Relaxed point defects in CdMgCu3In3Si4S16 (P-4)

Each is one defect in a periodic cell, named by the atoms that it adds and removes. Nearby atoms may have rearranged, and its site needn't be the most stable one. Unless it was free, the lattice is the bulk crystal's, which may come from another functional.

Cu in place of one S atom (Cd4Cu13In12Mg4S63Si16, charge +1), relaxed in r2SCAN:
112
Lattice="11.3301 0 0 0 11.3301 0 0 0 19.4958" pbc="T T T"
Mg 2.848 8.487 0.025
Mg 8.487 8.483 0.029
Cd 5.66 11.299 0.071
S 1.335 1.569 1.449
S 6.991 1.6 1.496
S 4.328 4.1 1.468
S 10.004 4.109 1.451
S 1.342 7.214 1.472
S 7.016 7.171 1.482
S 4.361 9.684 1.532
S 10.017 9.736 1.481
Si 0.004 2.838 2.506
Si 5.676 2.881 2.557
Si 5.687 8.392 2.597
Si 0.017 8.472 2.55
S 9.967 1.625 3.612
S 1.375 4.085 3.6
S 7.06 9.671 3.632
S 4.358 1.631 3.712
S 6.958 4.109 3.734
S 4.328 7.197 3.741
S 9.989 7.253 3.669
S 1.373 9.705 3.659
Cu 2.638 2.573 4.723
Cu 8.504 2.87 4.888
Cu 2.861 8.495 4.938
In 5.743 11.28 4.942
In 11.273 11.291 4.908
In 0 5.647 4.984
Cu 8.477 8.444 4.964
In 5.435 5.459 5.247
S 7.329 1.374 6.221
S 1.74 6.93 6.231
S 7.238 6.971 6.246
S 1.507 1.421 6.259
S 9.728 4.259 6.283
S 9.713 9.917 6.273
S 4.035 10.025 6.252
Cu 4.096 3.615 6.758
Si 2.837 0.104 7.286
Si 8.488 5.652 7.326
Si 8.513 11.326 7.336
Si 2.94 5.572 7.353
S 4.216 1.528 8.233
S 9.882 1.219 8.421
S 7.117 4.416 8.424
S 4.264 6.852 8.422
S 9.865 6.875 8.407
S 7.11 10.145 8.413
S 1.496 4.44 8.46
S 1.543 10.237 8.467
Cu 5.644 0.14 9.631
Cu 11.32 0.027 9.749
Cu 5.698 5.646 9.748
Cu 11.319 5.678 9.726
In 2.864 8.503 9.706
In 8.497 8.514 9.72
In 8.51 2.815 9.753
In 2.805 2.876 9.908
S 6.865 1.474 11.042
S 10.151 4.19 11.026
S 1.235 7.144 11.016
S 6.896 7.147 11.044
S 4.48 9.922 10.958
S 10.118 9.882 11.03
S 1.228 1.421 11.11
S 4.468 4.251 11.11
Si 0.008 8.511 12.123
Si 5.681 8.552 12.102
Si 0.003 2.823 12.172
Si 5.687 2.852 12.175
S 4.302 1.633 13.239
S 9.946 1.618 13.241
S 1.378 4.048 13.238
S 7.068 4.064 13.242
S 4.293 7.344 13.186
S 9.962 7.293 13.205
S 1.376 9.723 13.218
S 7.058 9.747 13.204
In 5.677 0.006 14.544
In 0.001 5.685 14.537
In 5.664 5.711 14.504
Cu 2.837 8.518 14.545
Cu 8.501 8.51 14.536
In 0.002 -0.001 14.555
Cu 2.838 2.836 14.568
Cu 8.503 2.837 14.577
S 4.071 4.332 15.833
S 1.614 7.044 15.848
S 7.277 7.043 15.846
S 1.621 1.356 15.874
S 7.273 1.363 15.876
S 9.736 4.316 15.863
S 4.074 9.968 15.858
S 9.717 9.969 15.866
Si 2.842 5.681 16.942
Si 8.494 5.674 16.949
Si 2.849 11.321 16.969
Si 8.494 11.328 16.974
S 1.591 4.344 18.027
S 7.238 4.336 18.026
S 4.098 7.005 18.035
S 9.746 7.005 18.039
S 4.113 1.301 18.071
S 9.761 1.324 18.053
S 1.594 9.988 18.053
S 7.241 10.008 18.077
Mg 2.845 2.834 19.482
Mg 8.495 2.837 19.491
Cd 0.007 5.677 19.467
Cd 5.662 5.662 19.479
Cd 0.001 11.306 19.492

Cu in place of one S atom (Cd4Cu13In12Mg4S63Si16, charge -1), relaxed in r2SCAN:
112
Lattice="11.3301 0 0 0 11.3301 0 0 0 19.4958" pbc="T T T"
Cd 5.703 0.041 0.002
Mg 2.882 2.842 0.045
Cd 5.691 5.69 0.032
Mg 2.875 8.505 0.009
S 1.322 1.601 1.445
S 10 4.108 1.444
S 1.337 7.258 1.434
S 4.396 9.769 1.442
S 9.996 9.773 1.403
S 7.037 1.594 1.482
S 4.394 4.105 1.5
S 7.049 7.262 1.453
Si 0.001 2.861 2.539
Si 0.005 8.534 2.496
Si 5.727 8.524 2.545
Si 5.726 2.852 2.595
S 1.368 9.836 3.494
S 9.986 1.632 3.65
S 1.366 4.079 3.622
S 4.369 7.304 3.626
S 9.977 7.295 3.582
S 4.353 1.619 3.662
S 7.057 4.073 3.739
S 7.06 9.765 3.656
Cu 2.904 8.68 4.766
Cu 2.851 2.851 4.928
In 0.083 5.769 4.949
Cu 8.539 8.522 4.914
In 0.036 0.013 4.958
In 5.707 0.038 5.03
Cu 8.61 2.877 5.021
In 5.616 5.665 5.06
S 1.641 7.314 6.035
S 7.404 6.983 6.231
S 4.069 9.972 6.242
S 1.647 1.378 6.252
S 7.364 1.397 6.306
S 3.909 4.379 6.26
S 9.759 9.945 6.257
S 9.946 4.274 6.41
Si 2.485 5.735 7.253
Si 2.882 0.016 7.385
Si 8.577 5.641 7.392
Si 8.55 11.307 7.368
Cu 0.834 4.386 7.963
S 4.034 6.798 8.399
S 9.92 6.924 8.45
S 1.456 10.118 8.426
S 7.142 10.107 8.431
S 4.167 1.224 8.494
S 9.913 1.167 8.494
S 7.169 4.474 8.466
In 2.337 2.928 9.507
Cu 5.53 5.622 9.714
In 2.825 8.484 9.71
Cu 5.626 11.306 9.727
In 8.451 2.755 9.754
In 8.467 8.492 9.783
Cu 0.049 11.315 9.834
Cu 11.101 5.761 9.955
S 4.368 4.106 10.965
S 10.163 4.058 11.026
S 6.817 7.083 11.005
S 6.859 1.404 11.074
S 1.241 7.065 11.089
S 4.424 9.849 11.06
S 10.125 9.812 11.09
S 1.26 1.252 11.305
Si 5.592 2.828 12.068
Si 5.64 8.466 12.125
Si 0.018 2.678 12.189
Si 11.326 8.424 12.168
S 4.276 1.598 13.232
S 7.014 4.012 13.184
S 9.933 7.217 13.245
S 4.277 7.255 13.235
S 7.032 9.662 13.221
S 9.881 1.601 13.301
S 1.353 3.982 13.251
S 1.365 9.61 13.287
In 0.001 5.603 14.535
In 5.662 5.617 14.488
In 0.001 11.307 14.488
In 5.662 11.319 14.487
Cu 2.838 2.807 14.564
Cu 8.429 2.845 14.566
Cu 2.86 8.451 14.604
Cu 8.491 8.461 14.556
S 7.248 6.994 15.849
S 9.715 9.954 15.845
S 1.601 1.328 15.855
S 7.238 1.343 15.866
S 4.07 4.278 15.864
S 9.7 4.275 15.869
S 1.601 6.978 15.878
S 4.079 9.96 15.868
Si 8.483 5.649 16.946
Si 8.492 11.32 16.931
Si 2.85 5.637 16.963
Si 2.839 11.316 16.951
S 4.085 1.323 18.049
S 9.75 1.322 18.017
S 4.102 6.976 18.048
S 9.758 6.978 18.012
S 7.236 10.004 18.032
S 1.606 4.316 18.072
S 7.233 4.337 18.059
S 1.594 9.988 18.051
Cd 0.018 0.02 19.47
Mg 8.516 2.833 19.485
Cd 0.011 5.672 19.482
Mg 8.514 8.5 19.453

Cu in place of one S atom (Cd4Cu13In12Mg4S63Si16, charge -3), relaxed in r2SCAN:
112
Lattice="11.3301 0 0 0 11.3301 0 0 0 19.4958" pbc="T T T"
Cd 5.617 11.252 0.047
Cd 5.664 5.711 0.065
Mg 2.846 8.481 0.05
Mg 8.467 8.509 0.051
Cd 0.009 11.304 0.059
S 10.105 4.075 1.345
S 7.056 1.493 1.357
S 1.416 1.567 1.415
S 4.41 4.014 1.418
S 1.275 7.193 1.389
S 7 7.267 1.49
S 4.317 9.71 1.526
S 10 9.731 1.501
Si 0.088 2.845 2.48
Si 5.826 2.808 2.492
Si 11.308 8.412 2.555
Si 5.624 8.422 2.666
S 7.17 4.116 3.406
S 10.045 1.608 3.526
S 4.464 1.58 3.614
S 1.396 4.094 3.604
S 4.348 7.083 3.637
S 9.96 7.205 3.669
S 1.368 9.574 3.656
S 6.959 9.713 3.73
Cu 2.771 2.604 4.656
Cu 8.592 2.945 4.743
Cu 2.787 8.167 4.895
In 11.327 11.264 4.867
Cu 8.469 8.458 4.969
In -0.001 5.634 5.071
In 5.41 5.068 5.239
In 5.635 11.323 5.207
S 1.592 1.357 6.129
S 7.551 1.386 6.064
S 3.905 9.732 6.123
S 7.207 6.958 6.174
S 9.662 4.275 6.295
S 9.79 9.913 6.266
S 1.706 6.773 6.366
Cu 4.053 3.478 6.911
Si 2.912 11.312 7.121
Si 8.622 0.054 7.292
Si 8.41 5.71 7.315
S 4.584 1.27 7.519
Si 2.73 5.199 7.59
S 9.941 1.277 8.44
S 9.814 6.883 8.439
S 7.166 10.252 8.364
S 7.072 4.493 8.497
S 4.103 6.677 8.521
S 1.606 10.356 8.513
S 1.202 4.38 8.79
Cu 5.566 0.268 9.44
In 2.858 8.478 9.621
In 8.487 8.572 9.649
In 8.513 2.882 9.732
Cu 0.004 0.102 9.81
In 3.13 2.764 9.839
Cu 5.658 5.691 9.895
Cu 11.147 5.735 9.888
S 4.476 10.033 10.832
S 6.741 1.587 10.925
S 1.18 7.204 11.044
S 10.091 9.92 11.02
S 6.883 7.29 11.059
S 1.116 1.453 11.248
S 9.968 4.231 11.222
S 4.547 4.57 11.583
Si 5.668 8.742 12.041
Si 11.306 8.561 12.123
Si 11.23 2.81 12.212
Si 5.72 2.949 12.224
S 4.269 7.617 13.179
S 1.336 9.778 13.235
S 7.067 9.888 13.191
S 4.316 1.68 13.267
S 1.286 4.043 13.299
S 9.931 7.369 13.251
S 9.84 1.623 13.352
S 7.198 3.943 13.384
In 5.551 5.669 14.095
In 11.295 0.043 14.532
In 11.294 5.719 14.522
Cu 8.403 8.549 14.545
In 5.661 0.075 14.562
Cu 2.815 2.861 14.574
Cu 2.77 8.617 14.585
Cu 8.538 2.797 14.783
S 4.081 4.411 15.745
S 7.176 6.974 15.706
S 1.597 1.37 15.887
S 1.6 7.083 15.853
S 4.066 10.006 15.885
S 9.691 9.975 15.862
S 7.228 1.369 16.011
S 9.759 4.357 15.955
Si 2.879 5.725 16.894
Si 8.407 5.715 16.893
Si 2.83 0.018 16.975
Si 8.48 11.298 17.004
S 4.115 1.321 18.045
S 1.641 4.371 17.982
S 7.209 4.387 18.048
S 4.108 7.026 18.046
S 9.66 7.058 17.994
S 9.762 1.281 18.082
S 1.597 10.008 18.079
S 7.215 9.957 18.057
Cd 11.302 5.698 19.326
Mg 2.88 2.862 19.451
Mg 8.496 2.859 19.464

Cu in place of one S atom (Cd4Cu13In12Mg4S63Si16, charge -2, atomic moments summing to 0.7 μB), relaxed in r2SCAN:
112
Lattice="11.3301 0 0 0 11.3301 0 0 0 19.4958" pbc="T T T"
Mg 8.481 8.516 0.022
Cd 0.003 11.304 0.027
Cd 5.668 5.684 0.085
Mg 2.853 8.49 0.052
Cd 5.638 11.265 0.054
S 7.067 1.495 1.393
S 1.395 1.554 1.419
S 4.402 3.995 1.431
S 10.078 4.073 1.4
S 1.303 7.206 1.42
S 7.021 7.26 1.467
S 4.341 9.707 1.517
S 10.005 9.736 1.483
Si 0.077 2.826 2.5
Si 5.812 2.795 2.516
Si 5.645 8.41 2.646
Si 11.317 8.435 2.554
S 7.123 4.103 3.484
S 4.456 1.558 3.638
S 10.038 1.606 3.572
S 1.404 4.072 3.612
S 4.361 7.083 3.627
S 1.375 9.615 3.647
S 9.97 7.222 3.664
S 6.993 9.7 3.7
Cu 2.775 2.591 4.68
Cu 8.572 2.93 4.795
Cu 2.823 8.232 4.85
In 0.005 11.272 4.898
In 11.328 5.629 5.037
Cu 8.467 8.446 4.972
In 5.673 11.286 5.162
In 5.349 5.056 5.262
S 7.509 1.375 6.109
S 7.179 6.936 6.146
S 3.938 9.764 6.13
S 1.615 1.366 6.176
S 9.676 4.285 6.299
S 1.739 6.795 6.284
S 9.776 9.913 6.271
Cu 4.001 3.471 7.097
Si 2.926 11.309 7.162
Si 8.604 0.033 7.312
Si 8.403 5.715 7.294
Si 2.732 5.299 7.571
S 4.575 1.242 7.684
S 9.931 1.261 8.449
S 9.784 6.927 8.408
S 7.16 10.207 8.378
S 7.075 4.477 8.463
S 4.115 6.751 8.482
S 1.587 10.317 8.499
S 1.106 4.527 8.704
Cu 5.609 0.193 9.522
In 2.894 2.926 9.625
In 2.836 8.485 9.646
In 8.496 2.87 9.722
In 8.477 8.565 9.694
Cu 0.029 0.101 9.808
Cu 5.646 5.688 9.817
Cu 11.08 5.817 9.901
S 4.469 9.962 10.902
S 6.773 1.548 10.975
S 10.098 9.936 11.033
S 1.173 7.21 11.059
S 6.885 7.218 11.055
S 1.196 1.521 11.156
S 9.971 4.242 11.194
S 4.42 4.382 11.254
Si 5.663 8.633 12.071
Si 11.313 8.582 12.139
Si 5.635 2.931 12.151
Si 11.277 2.857 12.173
S 4.281 7.435 13.187
S 1.363 9.779 13.243
S 7.043 9.81 13.208
S 9.898 1.65 13.295
S 4.286 1.67 13.25
S 7.065 4.047 13.285
S 1.322 4.078 13.275
S 9.945 7.368 13.25
In 5.645 5.738 14.407
In 5.661 0.067 14.533
In 11.317 0.056 14.536
In 11.313 5.729 14.528
Cu 2.812 2.866 14.564
Cu 8.488 2.857 14.632
Cu 2.811 8.558 14.555
Cu 8.456 8.56 14.551
S 4.071 4.378 15.799
S 7.239 7.055 15.829
S 1.611 1.378 15.89
S 7.255 1.389 15.921
S 9.727 4.359 15.883
S 1.612 7.072 15.868
S 4.071 9.995 15.854
S 9.716 10 15.861
Si 2.86 5.707 16.937
Si 8.464 5.707 16.944
Si 2.845 0.008 16.965
Si 8.492 0.009 16.976
S 4.128 1.311 18.038
S 1.617 4.353 18.007
S 9.729 7.04 18.019
S 7.236 9.998 18.038
S 9.772 1.319 18.057
S 7.236 4.38 18.057
S 4.107 7.003 18.067
S 1.606 10.003 18.064
Cd 11.324 5.677 19.414
Mg 2.877 2.834 19.46
Mg 8.506 2.848 19.487

Cu in place of one Mg atom (Cd4Cu13In12Mg3S64Si16, charge -1), relaxed in r2SCAN:
112
Lattice="11.3301 0 0 0 11.3301 0 0 0 19.4958" pbc="T T T"
Cd 0.063 0.067 0.041
Cu 2.829 2.831 -0.001
Mg 8.496 2.832 0.027
Cd 5.6 5.598 0.044
Mg 8.497 8.498 0.002
S 1.404 1.662 1.395
S 4.258 4 1.395
S 1.324 7.24 1.434
S 6.979 7.226 1.438
S 4.34 9.757 1.435
S 10.016 9.771 1.438
S 6.983 1.551 1.458
S 10.011 4.114 1.457
Si 0.047 2.839 2.485
Si 5.616 2.826 2.487
Si 0.002 8.501 2.512
Si 5.661 8.495 2.511
S 4.289 1.592 3.635
S 9.997 1.622 3.603
S 6.998 4.043 3.602
S 1.375 4.073 3.634
S 4.301 7.272 3.621
S 9.974 7.281 3.626
S 1.364 9.723 3.621
S 7.019 9.715 3.626
In 0.002 0.011 4.922
In 5.661 0.006 4.932
Cu 2.829 2.834 4.925
Cu 8.497 2.832 4.888
In 0.002 5.66 4.932
In 5.662 5.653 4.921
Cu 2.832 8.497 4.922
Cu 8.497 8.498 4.921
S 7.296 1.375 6.239
S 9.698 4.289 6.237
S 7.277 7.037 6.244
S 9.718 9.957 6.245
S 1.617 1.374 6.258
S 4.047 4.29 6.257
S 1.616 7.042 6.258
S 4.048 9.952 6.258
Si 8.504 0.001 7.329
Si 2.832 5.665 7.338
Si 8.491 5.663 7.329
Si 2.831 11.328 7.338
S 4.205 1.214 8.434
S 9.873 1.213 8.435
S 1.459 4.45 8.435
S 7.123 4.45 8.434
S 4.205 6.879 8.438
S 9.865 6.877 8.428
S 1.459 10.114 8.438
S 7.131 10.117 8.429
In 2.832 2.832 9.746
In 8.497 2.832 9.744
Cu 5.666 5.666 9.747
Cu 11.326 5.665 9.742
In 2.832 8.496 9.75
In 8.498 8.496 9.745
Cu 5.668 11.328 9.743
Cu 11.329 11.327 9.748
S 1.215 1.458 11.061
S 6.883 1.459 11.06
S 4.449 4.206 11.061
S 10.111 4.206 11.059
S 1.216 7.12 11.062
S 6.878 7.129 11.066
S 4.448 9.872 11.062
S 10.116 9.864 11.066
Si 5.666 2.832 12.154
Si 11.327 2.833 12.154
Si 0.002 8.491 12.161
Si 5.663 8.502 12.161
S 4.29 1.62 13.238
S 9.952 1.618 13.239
S 1.374 4.045 13.238
S 7.043 4.047 13.238
S 4.29 7.296 13.258
S 9.958 7.279 13.25
S 1.375 9.697 13.257
S 7.036 9.716 13.25
In 0.005 0.002 14.559
In 5.653 0.002 14.569
Cu 2.832 2.833 14.567
Cu 8.497 2.833 14.569
In 0.011 5.662 14.569
In 5.659 5.661 14.561
Cu 2.832 8.496 14.602
Cu 8.497 8.497 14.568
S 1.59 1.375 15.861
S 7.269 1.364 15.874
S 4.074 4.288 15.863
S 9.724 4.302 15.875
S 1.62 6.997 15.894
S 7.277 7.021 15.87
S 4.044 9.997 15.893
S 9.715 9.976 15.869
Si 2.824 0.046 17.007
Si 8.494 0.003 16.982
Si 2.84 5.618 17.008
Si 8.499 5.662 16.982
S 4.112 6.986 18.038
S 1.552 10.008 18.037
S 9.753 1.327 18.059
S 3.997 1.405 18.1
S 1.665 4.26 18.1
S 7.241 4.34 18.061
S 9.766 6.981 18.057
S 7.228 10.014 18.057
Cd 5.598 0.064 19.446
Cd 0.066 5.602 19.446
Mg 2.833 8.498 19.471

Cu in place of one Si atom (Cd4Cu13In12Mg4S64Si15, charge -3), relaxed in r2SCAN:
112
Lattice="11.3301 0 0 0 11.3301 0 0 0 19.4958" pbc="T T T"
Mg 2.827 8.514 0.009
Mg 8.505 8.479 0.008
S 6.988 1.575 1.448
S 4.344 4.089 1.448
S 1.328 1.577 1.45
S 10.005 4.087 1.451
S 1.32 7.24 1.451
S 6.997 7.232 1.469
S 4.333 9.764 1.47
S 10.01 9.755 1.451
Si 0.002 2.832 2.538
Si 5.666 2.832 2.537
Si 0 8.497 2.542
Si 5.665 8.498 2.539
S 4.314 1.606 3.635
S 9.981 1.599 3.631
S 1.352 4.067 3.631
S 7.018 4.058 3.634
S 4.307 7.256 3.613
S 9.979 7.267 3.635
S 1.352 9.727 3.635
S 7.024 9.739 3.613
Cu 2.828 2.837 4.92
Cu 8.504 2.828 4.92
Cu 2.833 8.479 4.906
Cu 8.498 8.516 4.906
In 0.001 -0.001 5.003
In 5.682 0.008 4.993
In 0.002 5.666 5.003
In 5.65 5.656 4.991
S 1.643 1.367 6.24
S 9.69 4.299 6.24
S 1.639 7.036 6.25
S 7.278 7.061 6.209
S 4.053 9.933 6.209
S 9.693 9.96 6.25
S 7.309 1.376 6.256
S 4.023 4.29 6.256
Si 8.465 5.68 7.338
Si 2.867 11.315 7.338
Si 8.514 0.014 7.395
Si 2.819 5.651 7.394
S 4.241 1.23 8.344
S 7.093 4.436 8.348
S 9.858 6.932 8.337
S 1.473 10.063 8.336
S 4.201 6.892 8.44
S 7.131 10.104 8.439
S 9.875 1.205 8.47
S 1.458 4.46 8.469
Cu 0.09 0.004 9.722
Cu 5.648 0.025 9.71
Cu 5.682 5.64 9.71
Cu 11.238 5.661 9.719
In 2.737 2.713 9.849
In 2.807 8.517 9.778
In 8.524 8.48 9.778
In 8.595 2.953 9.852
S 6.874 1.485 11.006
S 4.457 4.179 11.006
S 1.182 7.128 11.021
S 10.149 9.867 11.022
S 1.322 1.285 11.076
S 10.035 4.357 11.075
S 6.872 7.107 11.054
S 4.461 9.887 11.055
Cu 0.022 2.822 12.14
Si 5.665 2.832 12.123
Si 5.666 8.496 12.142
Si 0.001 8.497 12.165
S 9.792 1.538 13.211
S 1.551 4.132 13.213
S 4.274 7.302 13.238
S 7.058 9.69 13.239
S 4.291 1.661 13.273
S 7.042 4.003 13.269
S 9.983 7.286 13.281
S 1.347 9.705 13.285
In 11.207 0.102 14.422
In 0.122 5.558 14.42
In 5.681 0.023 14.493
In 5.651 5.638 14.492
Cu 8.494 2.733 14.584
Cu 2.831 2.918 14.589
Cu 2.808 8.486 14.591
Cu 8.524 8.502 14.59
S 1.608 1.354 15.827
S 9.721 4.308 15.824
S 1.589 7.048 15.933
S 7.254 7.015 15.856
S 9.741 9.943 15.935
S 4.075 9.979 15.856
S 7.209 1.334 15.962
S 4.123 4.329 15.964
Si 2.816 0.011 16.906
Si 8.515 5.652 16.905
Si 2.85 5.706 16.962
Si 8.481 11.287 16.962
S 9.74 6.988 18.046
S 1.591 10.005 18.047
S 4.068 1.319 18.053
S 9.729 1.305 18.066
S 7.265 4.344 18.053
S 1.602 4.358 18.066
S 4.101 7.023 18.092
S 7.229 9.97 18.091
Cd 5.651 0.001 19.475
Mg 2.834 2.834 19.485
Mg 8.498 2.829 19.485
Cd 5.681 5.662 19.473
Cd 11.323 5.666 19.465
Cd 0.009 11.328 19.466

Cu in place of one Si atom (Cd4Cu13In12Mg4S64Si15, charge -2, atomic moments summing to 0.8 μB), relaxed in r2SCAN:
112
Lattice="11.3301 0 0 0 11.3301 0 0 0 19.4958" pbc="T T T"
S 6.985 1.574 1.441
S 4.348 4.09 1.441
S 1.321 7.243 1.446
S 10.01 9.751 1.446
S 1.328 1.575 1.452
S 10.004 4.089 1.451
S 6.992 7.234 1.456
S 4.339 9.759 1.457
Si 0.001 2.832 2.537
Si 5.666 2.832 2.536
Si 0 8.497 2.542
Si 5.666 8.497 2.537
S 4.316 1.607 3.64
S 9.978 1.6 3.633
S 1.354 4.065 3.633
S 7.017 4.058 3.64
S 4.308 7.264 3.629
S 9.977 7.274 3.646
S 1.355 9.718 3.646
S 7.024 9.729 3.629
Cu 2.83 2.838 4.927
Cu 8.502 2.827 4.927
Cu 2.833 8.479 4.934
Cu 8.499 8.514 4.934
In 0.002 -0.001 4.991
In 5.682 0.006 4.99
In 0 5.665 4.992
In 5.652 5.658 4.99
S 7.283 7.045 6.24
S 4.05 9.949 6.238
S 1.63 1.376 6.25
S 7.3 1.382 6.271
S 4.032 4.283 6.271
S 9.703 4.288 6.251
S 1.631 7.022 6.274
S 9.7 9.971 6.273
Si 2.852 0.002 7.35
Si 8.512 0.025 7.402
Si 2.82 5.639 7.402
Si 8.48 5.662 7.352
S 4.213 1.241 8.392
S 7.121 4.422 8.395
S 4.202 6.882 8.448
S 9.865 6.902 8.384
S 1.468 10.092 8.383
S 7.131 10.112 8.448
S 9.873 1.226 8.491
S 1.459 4.438 8.491
Cu 5.644 0.021 9.719
Cu 5.688 5.642 9.719
Cu 0.095 0.041 9.759
Cu 11.236 5.623 9.759
In 2.816 8.51 9.771
In 8.516 8.484 9.771
In 2.755 2.734 9.875
In 8.579 2.93 9.877
S 6.868 1.475 11.024
S 4.464 4.188 11.024
S 1.19 7.128 11.022
S 10.143 9.866 11.022
S 6.878 7.112 11.058
S 4.454 9.882 11.059
S 1.348 1.279 11.151
S 9.991 4.379 11.153
Cu 0.006 2.829 12.139
Si 5.666 2.832 12.134
Si 0.002 8.497 12.149
Si 5.666 8.497 12.141
S 9.78 1.499 13.139
S 1.556 4.165 13.137
S 4.279 7.295 13.231
S 7.053 9.698 13.232
S 4.295 1.651 13.269
S 7.038 4.012 13.268
S 9.976 7.298 13.265
S 1.356 9.695 13.267
In 11.232 0.08 14.402
In 0.1 5.581 14.399
In 5.677 0.013 14.5
Cu 8.533 2.732 14.544
Cu 2.797 2.928 14.544
In 5.655 5.649 14.5
Cu 2.812 8.479 14.581
Cu 8.519 8.511 14.58
S 1.592 1.359 15.803
S 9.74 4.305 15.802
S 7.266 7.015 15.847
S 4.066 9.977 15.848
S 7.242 1.344 15.912
S 4.09 4.319 15.912
S 1.579 7.025 15.895
S 9.752 9.966 15.895
Si 2.808 0.012 16.897
Si 2.833 5.687 16.949
Si 8.524 5.65 16.896
Si 8.498 11.305 16.948
S 4.062 1.325 18.029
S 7.27 4.338 18.028
S 9.749 6.986 18.029
S 1.583 10.007 18.03
S 9.743 1.316 18.054
S 1.589 4.346 18.054
S 4.09 7.007 18.063
S 7.241 9.986 18.063
Cd 5.65 0.004 19.462
Mg 2.833 2.833 19.485
Mg 8.499 2.83 19.485
Cd 5.683 5.66 19.46
Cd 11.324 5.666 19.469
Mg 2.828 8.512 19.49
Mg 8.504 8.481 19.49
Cd 0.008 11.327 19.469

Cu in place of one In atom (Cd4Cu13In11Mg4S64Si16, charge -2), relaxed in r2SCAN:
112
Lattice="11.3301 0 0 0 11.3301 0 0 0 19.4958" pbc="T T T"
Mg 2.832 2.83 -0.001
Cd 5.665 5.67 0.006
Mg 2.832 8.496 0.004
Mg 8.498 8.496 -0.002
Cd 0 11.321 0.006
S 6.99 1.577 1.446
S 10.004 4.085 1.448
S 1.321 7.237 1.448
S 4.344 9.756 1.447
S 1.325 1.579 1.453
S 4.339 4.082 1.452
S 6.991 7.254 1.46
S 10.004 9.738 1.461
Si 5.666 2.828 2.555
Si 11.329 2.834 2.556
Si 0 8.483 2.564
Si 5.666 8.509 2.563
S 4.313 1.598 3.643
S 9.979 1.592 3.637
S 1.354 4.062 3.643
S 7.016 4.068 3.637
S 4.31 7.278 3.647
S 1.355 9.714 3.648
S 9.986 7.251 3.66
S 7.01 9.74 3.66
Cu 2.834 2.831 4.943
Cu 8.497 2.83 4.922
Cu 8.498 8.495 4.931
In 0.026 0.004 5.018
In 5.639 0.002 5.046
In 0.026 5.658 5.046
In 5.64 5.658 5.016
Cu 2.834 8.496 4.96
S 1.613 1.393 6.271
S 7.295 1.389 6.271
S 4.054 4.268 6.271
S 9.7 4.272 6.27
S 1.657 7.018 6.288
S 7.298 7.034 6.265
S 4.009 9.972 6.289
S 9.698 9.957 6.265
Si 8.501 0.01 7.374
Si 2.858 0.072 7.439
Si 2.809 5.589 7.438
Si 8.495 5.651 7.373
S 4.222 6.869 8.434
S 9.883 6.858 8.446
S 1.445 10.123 8.436
S 7.114 10.133 8.447
S 9.875 1.209 8.464
S 4.111 1.325 8.509
S 1.559 4.335 8.51
S 7.121 4.452 8.464
Cu 5.597 0.069 9.691
Cu 2.837 2.829 9.74
Cu 0.068 5.588 9.686
In 2.833 8.496 9.71
In 8.498 8.495 9.738
Cu 0.059 0.064 9.799
In 8.498 2.83 9.788
Cu 5.603 5.593 9.792
S 1.323 1.55 10.979
S 4.342 4.112 10.982
S 1.213 7.11 11.029
S 6.871 7.115 11.047
S 4.452 9.88 11.031
S 10.126 9.874 11.047
S 6.873 1.442 11.065
S 10.123 4.219 11.064
Si 0.072 2.8 12.052
Si 5.594 2.861 12.052
Si 0.008 8.485 12.111
Si 5.661 8.505 12.11
S 4.273 1.617 13.223
S 9.972 1.652 13.206
S 1.393 4.044 13.222
S 7.024 4.009 13.206
S 4.284 7.299 13.219
S 9.958 7.292 13.229
S 1.385 9.692 13.22
S 7.039 9.699 13.23
In 0.005 0.021 14.446
In 5.663 5.639 14.446
In 5.66 0.026 14.473
Cu 2.832 2.831 14.544
Cu 8.499 2.831 14.529
In 0.007 5.635 14.474
Cu 2.834 8.494 14.56
Cu 8.499 8.495 14.556
S 7.277 1.356 15.847
S 4.067 4.31 15.85
S 9.719 4.306 15.848
S 7.251 7.011 15.836
S 9.745 9.981 15.835
S 1.598 1.352 15.85
S 1.594 7.016 15.854
S 4.071 9.976 15.853
Si 2.835 5.664 16.933
Si 8.485 5.664 16.926
Si 2.829 11.326 16.932
Si 8.51 11.329 16.925
S 4.081 1.324 18.038
S 9.754 1.319 18.045
S 1.584 4.338 18.039
S 7.242 4.342 18.046
S 4.082 6.99 18.045
S 9.738 6.99 18.031
S 1.582 10.001 18.045
S 7.258 10.002 18.03
Mg 8.498 2.83 19.491
Cd 11.325 5.664 19.482
Cd 5.671 11.328 19.48
